Relaxed structures from a DFT study of Sb on Re's site at the I2 stacking fault on (0001) in Re (P63/mmc)

They can include metastable forms and reference structures, such as a clean host or a free molecule. Learned potentials proposed many of the starting structures, and made any amorphous part.

A guest at one site (Re143Sb), relaxed in r2SCAN:
144
Lattice="8.2762 -4.7783 0 0 9.5565 0 -1.3794 -0.7964 26.7764" pbc="T T T"
Re 6.898 -3.981 2.209
Re 2.758 -1.593 2.212
Re 5.516 -1.594 2.239
Re 4.137 0.796 2.21
Re 6.896 0.796 2.208
Re 0 3.185 2.212
Re 2.758 3.184 2.21
Re 5.518 3.186 2.242
Re 1.378 5.574 2.239
Re 4.137 5.574 2.208
Re 0.001 7.964 2.209
Re 1.379 0.796 2.257
Re 4.136 -2.388 4.443
Re 6.903 -2.39 4.436
Re -0.003 -0.002 4.442
Re 2.768 -0.001 4.442
Re 5.52 0.006 4.439
Re 1.383 2.397 4.442
Re 4.138 2.389 4.439
Re 6.905 2.389 4.44
Re 0 4.776 4.443
Re 2.765 4.777 4.439
Re 5.522 4.785 4.44
Re 1.382 7.173 4.436
Re 1.379 0.796 6.647
Re 5.514 3.183 6.649
Re 6.89 -3.983 6.709
Re 2.763 -1.599 6.708
Re 5.521 -1.596 6.651
Re 4.144 0.794 6.707
Re 6.895 0.797 6.67
Re -0.003 3.192 6.708
Re 2.76 3.192 6.707
Re 1.379 5.58 6.651
Re 4.138 5.573 6.67
Re -0.004 7.958 6.709
Re -0.015 -0.009 8.819
Re 2.778 -0.009 8.816
Re 1.382 2.411 8.816
Re 4.167 -2.394 8.897
Re 6.911 -2.396 8.918
Re 5.541 -0.018 8.897
Re 4.129 2.384 8.912
Re 6.872 2.384 8.897
Re 0.01 4.806 8.897
Re 2.754 4.807 8.897
Re 5.5 4.759 8.897
Re 1.381 7.183 8.918
Re 6.796 -3.981 11.138
Re 2.803 -1.677 11.138
Re 4.235 0.798 11.135
Re -0.051 3.266 11.138
Re 2.809 3.269 11.135
Re -0.05 7.876 11.138
Re 5.521 -1.596 11.181
Sb 1.38 0.797 11.176
Re 6.897 0.794 11.154
Re 5.508 3.18 11.183
Re 1.378 5.579 11.181
Re 4.136 5.576 11.154
Re 5.488 -3.173 13.393
Re 4.106 -0.776 13.363
Re 6.873 -0.78 13.393
Re 5.547 1.604 13.393
Re 1.38 3.944 13.363
Re 4.162 4.002 13.393
Re 6.928 4 13.362
Re -0.004 6.339 13.393
Re 2.761 6.342 13.393
Re 1.377 -0.867 13.497
Re -0.062 1.627 13.497
Re 2.821 1.629 13.503
Re 4.132 -2.387 15.62
Re 6.891 -2.391 15.626
Re -0.003 -0.002 15.636
Re 2.754 -0.002 15.641
Re 5.507 -0.004 15.626
Re 1.375 2.386 15.641
Re 4.137 2.389 15.623
Re 6.894 2.392 15.628
Re -0.001 4.772 15.62
Re 2.75 4.772 15.626
Re 5.518 4.774 15.628
Re 1.374 7.163 15.626
Re 5.515 -3.188 17.863
Re 1.378 -0.799 17.863
Re 4.145 -0.801 17.872
Re 6.901 -0.793 17.862
Re -0.003 1.593 17.863
Re 2.761 1.594 17.863
Re 5.517 1.59 17.864
Re 1.379 3.99 17.872
Re 4.136 3.982 17.864
Re 6.89 3.978 17.871
Re -0.003 6.37 17.863
Re 2.764 6.373 17.862
Re 4.133 -2.391 20.088
Re 6.892 -2.389 20.08
Re -0.002 -0.001 20.09
Re 2.756 0 20.073
Re 5.514 -0.001 20.076
Re 1.378 2.387 20.073
Re 4.14 2.39 20.094
Re 6.896 2.388 20.076
Re -0.004 4.775 20.088
Re 2.756 4.776 20.076
Re 5.516 4.778 20.076
Re 1.377 7.163 20.08
Re 5.52 -3.184 22.315
Re 1.384 -0.796 22.318
Re 4.141 -0.793 22.313
Re 6.897 -0.797 22.317
Re 0.002 1.597 22.318
Re 2.759 1.593 22.319
Re 5.522 1.594 22.317
Re 1.384 3.982 22.313
Re 4.141 3.986 22.317
Re 6.897 3.982 22.315
Re 0.002 6.373 22.315
Re 2.758 6.371 22.317
Re 4.136 -2.391 24.525
Re 6.895 -2.391 24.546
Re -0.001 -0.001 24.523
Re 2.756 -0.001 24.55
Re 5.515 -0.001 24.545
Re 1.378 2.387 24.55
Re 4.137 2.389 24.523
Re 6.896 2.388 24.55
Re -0.002 4.777 24.525
Re 2.756 4.776 24.545
Re 5.516 4.778 24.55
Re 1.377 7.167 24.546
Re 2.764 -3.18 26.766
Re 5.517 -3.181 26.77
Re -1.372 -0.792 26.761
Re 1.379 -0.792 26.762
Re 4.142 -0.797 26.769
Re 0.004 1.591 26.762
Re 2.766 1.597 26.767
Re 5.519 1.597 26.768
Re -1.372 3.984 26.766
Re 1.381 3.986 26.769
Re 4.142 3.981 26.768
Re 0.004 6.368 26.77

A guest at one site (Re143Sb), relaxed in r2SCAN:
144
Lattice="8.2762 -4.7783 0 0 9.5565 0 -1.3794 -0.7964 26.7764" pbc="T T T"
Re 4.142 -2.389 0.012
Re 0.002 0.001 0.03
Re 4.138 2.389 0.013
Re 0.002 4.781 0.012
Re 6.887 -3.979 2.216
Re 2.754 -1.592 2.206
Re 5.518 -1.592 2.216
Re 1.387 0.801 2.214
Re 4.138 0.792 2.216
Re 6.892 0.796 2.216
Re -0.002 3.181 2.206
Re 2.755 3.188 2.216
Re 5.519 3.186 2.206
Re 1.381 5.575 2.216
Re 4.135 5.57 2.216
Re -0.002 7.954 2.216
Re 4.131 -2.382 4.432
Re 0.001 0.001 4.37
Re 4.149 2.396 4.433
Re 0.003 4.769 4.432
Re 6.895 -2.384 4.473
Re 2.765 0.003 4.473
Re 5.519 0.002 4.454
Re 1.385 2.393 4.473
Re 6.899 2.386 4.473
Re 2.761 4.779 4.454
Re 5.516 4.781 4.473
Re 1.382 7.163 4.473
Re 6.881 -3.971 6.59
Re 1.398 0.807 6.59
Re 0.001 7.945 6.59
Re 2.765 -1.595 6.701
Re 5.509 -1.59 6.681
Re 4.146 0.802 6.68
Re 6.899 0.787 6.679
Re 0.001 3.192 6.701
Re 2.768 3.19 6.68
Re 5.513 3.183 6.7
Re 1.378 5.566 6.681
Re 4.131 5.581 6.679
Re 4.12 -2.374 8.92
Re 6.856 -2.351 8.9
Sb 0.003 0.001 8.933
Re 2.816 0.021 8.9
Re 5.522 0.001 8.911
Re 6.89 2.334 8.899
Re 1.426 2.428 8.9
Re 4.163 2.403 8.92
Re 0.004 4.756 8.92
Re 2.762 4.782 8.911
Re 5.467 4.8 8.899
Re 1.392 7.113 8.9
Re 2.737 -1.578 11.15
Re 5.506 -1.585 11.159
Re 4.154 0.802 11.159
Re 6.895 0.781 11.159
Re 0.002 3.159 11.15
Re 2.771 3.196 11.159
Re 5.538 3.198 11.15
Re 1.38 5.561 11.159
Re 4.123 5.581 11.159
Re 6.841 -3.949 11.253
Re 1.437 0.83 11.253
Re 0 7.899 11.253
Re 5.51 -3.183 13.387
Re 1.392 -0.803 13.413
Re 4.137 -0.8 13.373
Re 6.903 -0.798 13.366
Re 0.001 1.607 13.413
Re 2.767 1.598 13.38
Re 5.515 1.597 13.375
Re 1.375 3.982 13.373
Re 4.141 3.978 13.375
Re 6.885 3.975 13.401
Re -0.002 6.364 13.387
Re 2.761 6.377 13.366
Re 4.133 -2.39 15.649
Re 6.893 -2.387 15.637
Re -0.002 -0.001 15.643
Re 2.758 0.002 15.636
Re 5.516 -0.001 15.638
Re 1.381 2.388 15.636
Re 4.137 2.389 15.649
Re 6.896 2.389 15.636
Re -0.003 4.774 15.649
Re 2.757 4.778 15.638
Re 5.517 4.778 15.636
Re 1.379 7.163 15.637
Re 5.52 -3.187 17.841
Re 1.381 -0.796 17.842
Re 4.141 -0.797 17.843
Re 0.001 1.594 17.842
Re 5.516 1.592 17.841
Re 1.381 3.985 17.843
Re 4.136 3.981 17.841
Re 0 6.374 17.841
Re 6.898 -0.795 17.859
Re 2.756 1.591 17.862
Re 6.896 3.982 17.864
Re 2.761 6.371 17.859
Re 4.137 -2.39 20.084
Re 6.894 -2.394 20.085
Re 0 0 20.08
Re 2.755 -0.005 20.086
Re 5.512 0 20.086
Re 1.373 2.388 20.086
Re 4.139 2.39 20.082
Re 6.894 2.385 20.087
Re -0.001 4.778 20.084
Re 2.756 4.773 20.086
Re 5.512 4.778 20.087
Re 1.374 7.167 20.085
Re 5.519 -3.187 22.318
Re 1.38 -0.795 22.321
Re 4.139 -0.796 22.314
Re 6.898 -0.797 22.29
Re 0.001 1.592 22.321
Re 2.759 1.593 22.291
Re 5.517 1.594 22.319
Re 1.38 3.983 22.314
Re 4.139 3.981 22.319
Re 6.897 3.982 22.286
Re 0 6.372 22.318
Re 2.759 6.373 22.29
Re 4.131 -2.394 24.539
Re 6.894 -2.386 24.541
Re -0.007 -0.004 24.537
Re 2.756 0.001 24.537
Re 5.516 -0.004 24.537
Re 1.379 2.386 24.537
Re 4.13 2.384 24.544
Re 6.893 2.391 24.534
Re -0.008 4.775 24.539
Re 2.755 4.779 24.537
Re 5.518 4.774 24.534
Re 1.381 7.163 24.541
Re 5.52 -3.183 26.753
Re 1.382 -0.797 26.753
Re 4.141 -0.795 26.758
Re 0.001 1.595 26.753
Re 5.518 1.594 26.752
Re 1.382 3.984 26.758
Re 4.14 3.982 26.752
Re 0.003 6.372 26.753

A guest at one site (Re143Sb), relaxed in r2SCAN:
144
Lattice="8.2762 -4.7783 0 0 9.5565 0 -1.3794 -0.7964 26.7764" pbc="T T T"
Re 6.889 -3.988 2.244
Re 2.761 -1.596 2.244
Re 5.523 -1.599 2.215
Re 1.376 0.795 2.16
Re 4.14 0.791 2.244
Re 6.894 0.795 2.228
Re -0.002 3.189 2.244
Re 2.755 3.19 2.244
Re 5.506 3.179 2.215
Re 1.377 5.583 2.215
Re 4.135 5.573 2.228
Re -0.009 7.96 2.244
Re 4.15 -2.396 4.445
Re -0.022 -0.013 4.356
Re 2.78 -0.011 4.358
Re 5.53 -0.006 4.446
Re 1.38 2.413 4.358
Re 6.886 2.382 4.445
Re 0 4.792 4.445
Re 2.76 4.792 4.446
Re 5.506 4.772 4.445
Re 6.896 -2.388 4.467
Re 4.141 2.391 4.467
Re 1.38 7.166 4.467
Re 6.837 -4.005 6.691
Re 2.805 -1.632 6.691
Re 5.544 -1.61 6.698
Sb 1.378 0.795 6.663
Re 4.194 0.773 6.691
Re 6.895 0.795 6.693
Re -0.01 3.245 6.691
Re 2.766 3.245 6.691
Re 5.488 3.168 6.698
Re 1.377 5.606 6.698
Re 4.136 5.574 6.693
Re -0.05 7.924 6.691
Re 4.145 -2.391 8.914
Re 6.901 -2.39 8.903
Re 5.526 -0.002 8.915
Re 4.14 2.39 8.904
Re 6.894 2.387 8.915
Re 0.002 4.785 8.914
Re 2.762 4.787 8.915
Re 5.514 4.777 8.915
Re 1.381 7.172 8.903
Re -0.014 -0.008 8.99
Re 2.776 -0.006 8.991
Re 1.382 2.407 8.991
Re 6.897 -3.989 11.146
Re 2.763 -1.588 11.146
Re 4.137 0.791 11.147
Re 0.006 3.187 11.146
Re 2.753 3.187 11.147
Re -0.006 7.968 11.146
Re 5.534 -1.602 11.165
Re 1.38 0.797 11.229
Re 6.897 0.797 11.161
Re 5.502 3.176 11.165
Re 1.379 5.593 11.165
Re 4.139 5.575 11.161
Re 5.515 -3.186 13.392
Re 1.379 -0.804 13.391
Re 4.14 -0.797 13.382
Re 6.897 -0.794 13.39
Re -0.007 1.596 13.391
Re 2.767 1.598 13.394
Re 5.52 1.592 13.391
Re 1.38 3.984 13.382
Re 4.139 3.984 13.391
Re 6.895 3.981 13.381
Re -0.002 6.369 13.392
Re 2.761 6.369 13.39
Re 4.136 -2.39 15.634
Re 6.891 -2.387 15.633
Re -0.001 -0.001 15.633
Re 2.757 0 15.625
Re 5.514 -0.002 15.628
Re 1.378 2.387 15.625
Re 4.141 2.391 15.64
Re 6.896 2.389 15.628
Re -0.002 4.777 15.634
Re 2.755 4.776 15.628
Re 5.517 4.777 15.628
Re 1.378 7.162 15.633
Re 5.52 -3.185 17.845
Re 1.382 -0.796 17.848
Re 4.14 -0.794 17.849
Re 6.899 -0.796 17.848
Re 0.002 1.595 17.848
Re 2.76 1.594 17.848
Re 5.521 1.593 17.846
Re 1.383 3.982 17.849
Re 4.14 3.985 17.846
Re 0.002 6.373 17.845
Re 2.76 6.373 17.848
Re 6.898 3.982 17.851
Re 4.139 -2.391 20.073
Re 6.897 -2.39 20.087
Re 0 0 20.069
Re 2.758 -0.001 20.088
Re 5.516 -0.002 20.083
Re 1.378 2.389 20.088
Re 4.137 2.389 20.073
Re 6.895 2.388 20.088
Re -0.001 4.78 20.073
Re 2.757 4.778 20.083
Re 5.516 4.777 20.088
Re 1.378 7.168 20.087
Re 5.518 -3.182 22.308
Re 1.38 -0.793 22.299
Re 4.142 -0.796 22.303
Re 6.902 -0.794 22.303
Re 0.003 1.592 22.299
Re 2.765 1.596 22.304
Re 5.518 1.595 22.304
Re 1.381 3.985 22.303
Re 4.14 3.981 22.304
Re 6.902 3.985 22.296
Re 0.003 6.37 22.308
Re 2.763 6.374 22.303
Re 6.893 -2.39 24.533
Re 2.757 0 24.532
Re 5.515 -0.003 24.535
Re 1.378 2.387 24.532
Re 6.894 2.387 24.532
Re 2.755 4.777 24.535
Re 5.515 4.777 24.532
Re 1.377 7.165 24.533
Re 4.134 -2.39 24.556
Re -0.003 -0.002 24.57
Re 4.137 2.389 24.556
Re -0.003 4.775 24.556
Re 5.521 -3.185 26.749
Re 0.002 6.374 26.749
Re 1.387 -0.798 26.759
Re 4.142 -0.793 26.756
Re 6.896 -0.796 26.759
Re 0.003 1.601 26.759
Re 2.759 1.593 26.752
Re 5.521 1.592 26.756
Re 1.384 3.983 26.756
Re 4.139 3.985 26.756
Re 6.894 3.98 26.76
Re 2.759 6.37 26.759

A guest at one site (Re143Sb), relaxed in r2SCAN:
144
Lattice="8.2762 -4.7783 0 0 9.5565 0 -1.3794 -0.7964 26.7764" pbc="T T T"
Re 6.899 -2.388 0.008
Re 4.14 2.39 0.005
Re 1.381 7.169 0.008
Re 6.838 -4.01 2.229
Re 2.806 -1.628 2.23
Re 5.544 -1.61 2.225
Sb 1.378 0.796 2.215
Re 4.19 0.768 2.231
Re 6.896 0.793 2.229
Re -0.007 3.244 2.23
Re 2.761 3.245 2.231
Re 5.486 3.167 2.225
Re 1.377 5.606 2.225
Re 4.135 5.575 2.229
Re -0.054 7.927 2.229
Re 6.898 -2.388 4.445
Re 4.143 2.392 4.446
Re 1.381 7.168 4.445
Re 4.15 -2.393 4.463
Re -0.015 -0.009 4.544
Re 2.776 -0.006 4.545
Re 5.529 -0.006 4.462
Re 1.382 2.407 4.545
Re 6.888 2.384 4.462
Re 0.002 4.79 4.463
Re 2.76 4.791 4.462
Re 5.509 4.773 4.462
Re 6.891 -3.989 6.672
Re 2.764 -1.595 6.672
Re 5.528 -1.599 6.704
Re 4.141 0.789 6.673
Re 6.897 0.796 6.691
Re 0.001 3.191 6.672
Re 2.754 3.192 6.673
Re 5.504 3.178 6.703
Re 1.379 5.587 6.704
Re 4.138 5.575 6.691
Re -0.009 7.963 6.672
Re 1.378 0.796 6.767
Re 4.14 -2.39 8.92
Re 6.902 -2.389 8.924
Re -0.004 -0.002 8.92
Re 2.768 -0.002 8.922
Re 5.52 0.003 8.919
Re 1.382 2.398 8.922
Re 4.139 2.39 8.925
Re 6.901 2.389 8.92
Re 0 4.78 8.92
Re 2.763 4.779 8.919
Re 5.519 4.782 8.92
Re 1.382 7.172 8.924
Re 5.517 -1.591 11.145
Re 1.38 0.797 11.135
Re 5.519 3.186 11.146
Re 1.38 5.573 11.145
Re 6.894 -3.983 11.168
Re 2.76 -1.594 11.169
Re 4.141 0.798 11.168
Re 6.897 0.796 11.163
Re -0.001 3.187 11.169
Re 2.761 3.187 11.168
Re 4.137 5.575 11.163
Re -0.002 7.962 11.168
Re 5.517 -3.184 13.376
Re 1.379 -0.794 13.38
Re 4.14 -0.796 13.38
Re 6.896 -0.799 13.38
Re 0.002 1.591 13.38
Re 2.759 1.593 13.381
Re 5.519 1.595 13.378
Re 1.381 3.983 13.38
Re 4.141 3.982 13.378
Re 6.895 3.981 13.383
Re 0.001 6.37 13.376
Re 2.756 6.371 13.38
Re 4.138 -2.391 15.626
Re 6.897 -2.391 15.631
Re -0.002 -0.001 15.623
Re 2.757 -0.002 15.633
Re 5.516 0 15.629
Re 1.377 2.389 15.633
Re 4.135 2.387 15.625
Re 6.895 2.388 15.633
Re -0.002 4.779 15.626
Re 2.758 4.777 15.629
Re 5.515 4.778 15.633
Re 1.378 7.169 15.631
Re 5.518 -3.183 17.844
Re 1.38 -0.793 17.836
Re 4.141 -0.797 17.84
Re 6.9 -0.795 17.837
Re 0.003 1.591 17.836
Re 2.762 1.595 17.842
Re 5.518 1.594 17.84
Re 1.381 3.984 17.84
Re 4.139 3.982 17.84
Re 6.899 3.983 17.833
Re 0.002 6.37 17.844
Re 2.761 6.373 17.837
Re 4.135 -2.39 20.089
Re 6.894 -2.39 20.074
Re -0.001 -0.001 20.104
Re 2.758 0 20.074
Re 5.516 -0.001 20.076
Re 1.379 2.388 20.074
Re 4.137 2.389 20.089
Re 6.895 2.388 20.074
Re -0.003 4.776 20.089
Re 2.757 4.778 20.076
Re 5.516 4.777 20.074
Re 1.377 7.166 20.074
Re 5.52 -3.185 22.286
Re 1.386 -0.797 22.297
Re 4.141 -0.794 22.296
Re 6.897 -0.796 22.299
Re 0.002 1.599 22.297
Re 2.76 1.594 22.29
Re 5.521 1.592 22.296
Re 1.383 3.983 22.296
Re 4.139 3.985 22.296
Re 6.894 3.98 22.3
Re 0.002 6.373 22.286
Re 2.759 6.371 22.299
Re 4.145 -2.396 24.535
Re -0.002 -0.001 24.48
Re 5.515 -0.002 24.54
Re 4.125 2.382 24.536
Re -0.003 4.788 24.535
Re 2.755 4.777 24.54
Re 6.895 -2.386 24.556
Re 2.76 -0.006 24.557
Re 1.375 2.393 24.557
Re 6.887 2.386 24.557
Re 5.51 4.771 24.557
Re 1.381 7.164 24.556
Re 1.401 -0.806 26.676
Re 0.002 1.617 26.676
Re 6.875 3.969 26.675
Re 2.769 -3.191 26.76
Re 4.152 -0.801 26.762
Re 5.509 1.585 26.761
Re -1.379 3.994 26.76
Re 1.382 3.996 26.762
Re 4.128 3.978 26.761

A guest at one site (Re143Sb), relaxed in r2SCAN:
144
Lattice="8.2762 -4.7783 0 0 9.5565 0 -1.3794 -0.7964 26.7764" pbc="T T T"
Re 4.114 -2.371 -0.002
Sb 0.001 0.001 0.007
Re 4.17 2.407 -0.002
Re 0.003 4.749 -0.002
Re 2.756 -1.593 2.211
Re 5.508 -1.587 2.236
Re 4.149 0.8 2.234
Re 6.895 0.783 2.234
Re -0.002 3.184 2.211
Re 2.767 3.193 2.234
Re 5.516 3.185 2.215
Re 1.38 5.563 2.236
Re 4.126 5.579 2.234
Re 6.875 -3.971 2.323
Re 1.402 0.81 2.323
Re -0.002 7.94 2.323
Re 6.894 -2.386 4.443
Re 2.765 0.006 4.442
Re 1.388 2.391 4.442
Re 6.9 2.384 4.443
Re 5.515 4.784 4.443
Re 1.381 7.163 4.443
Re 4.13 -2.383 4.46
Re 0 0 4.512
Re 5.52 0.001 4.459
Re 4.15 2.396 4.459
Re 0.002 4.768 4.46
Re 2.761 4.78 4.459
Re 6.893 -3.98 6.7
Re 2.758 -1.594 6.713
Re 5.517 -1.592 6.7
Re 1.382 0.798 6.697
Re 4.138 0.795 6.702
Re 6.896 0.796 6.702
Re -0.001 3.186 6.713
Re 2.757 3.186 6.702
Re 5.516 3.185 6.709
Re 1.38 5.574 6.7
Re 4.137 5.574 6.702
Re 0 7.959 6.7
Re 4.141 -2.388 8.905
Re 6.899 -2.386 8.912
Re 0.001 0.001 8.891
Re 2.761 0.001 8.913
Re 5.519 0.001 8.912
Re 1.381 2.39 8.913
Re 4.138 2.389 8.904
Re 6.897 2.391 8.913
Re 0.002 4.78 8.905
Re 2.76 4.779 8.912
Re 5.519 4.777 8.913
Re 1.383 7.168 8.912
Re 6.897 -3.982 11.165
Re 2.759 -1.592 11.158
Re 5.517 -1.595 11.164
Re 1.379 0.796 11.168
Re 4.138 0.794 11.162
Re 6.896 0.797 11.163
Re 0.001 3.186 11.158
Re 2.757 3.186 11.162
Re 5.513 3.183 11.158
Re 1.377 5.575 11.164
Re 4.138 5.573 11.163
Re 0 7.964 11.165
Re 5.519 -3.189 13.384
Re 1.379 -0.796 13.385
Re 4.138 -0.797 13.381
Re 6.896 -0.798 13.37
Re 0 1.592 13.385
Re 2.759 1.593 13.372
Re 5.518 1.593 13.384
Re 1.379 3.982 13.381
Re 4.138 3.982 13.384
Re 6.894 3.98 13.364
Re -0.002 6.374 13.384
Re 2.757 6.372 13.37
Re 4.135 -2.392 15.622
Re 6.894 -2.387 15.625
Re -0.005 -0.003 15.617
Re 2.756 0 15.622
Re 5.516 -0.002 15.622
Re 1.378 2.386 15.622
Re 4.131 2.385 15.624
Re 6.894 2.391 15.618
Re -0.004 4.777 15.622
Re 2.756 4.778 15.622
Re 5.518 4.775 15.618
Re 1.379 7.164 15.625
Re 5.52 -3.184 17.833
Re 1.381 -0.796 17.833
Re 4.14 -0.796 17.838
Re 0.001 1.594 17.833
Re 5.517 1.593 17.833
Re 1.38 3.983 17.838
Re 4.138 3.981 17.833
Re 0.002 6.372 17.833
Re 6.898 -0.795 17.859
Re 2.758 1.592 17.859
Re 6.897 3.982 17.878
Re 2.76 6.371 17.859
Re 4.138 -2.388 20.07
Re 6.894 -2.394 20.062
Re 0.006 0.003 20.071
Re 2.757 -0.004 20.068
Re 5.513 0 20.068
Re 1.375 2.39 20.068
Re 4.139 2.39 20.064
Re 6.895 2.381 20.07
Re 0.001 4.778 20.07
Re 2.756 4.774 20.068
Re 5.51 4.78 20.07
Re 1.374 7.167 20.062
Re 6.897 3.982 22.23
Re 5.514 -3.183 22.327
Re 1.385 -0.79 22.327
Re 4.14 -0.796 22.309
Re 6.898 -0.808 22.291
Re 0.009 1.594 22.327
Re 2.771 1.6 22.291
Re 5.522 1.588 22.327
Re 1.381 3.983 22.309
Re 4.136 3.988 22.327
Re 0.001 6.367 22.327
Re 2.749 6.377 22.291
Re 4.126 -2.385 24.532
Re 0.016 0.009 24.453
Re 2.767 0.005 24.534
Re 5.516 -0.013 24.535
Re 1.388 2.394 24.534
Re 6.894 2.37 24.453
Re -0.003 4.766 24.532
Re 2.747 4.784 24.535
Re 5.5 4.785 24.453
Re 6.894 -2.389 24.554
Re 4.133 2.386 24.55
Re 1.378 7.165 24.554
Re 5.471 -3.15 26.765
Re 1.438 -0.767 26.766
Re 4.142 -0.797 26.767
Re 5.517 1.534 26.765
Re 0.054 1.629 26.766
Re 1.381 3.986 26.767
Re 4.087 4.011 26.765
Re 0.007 6.313 26.765
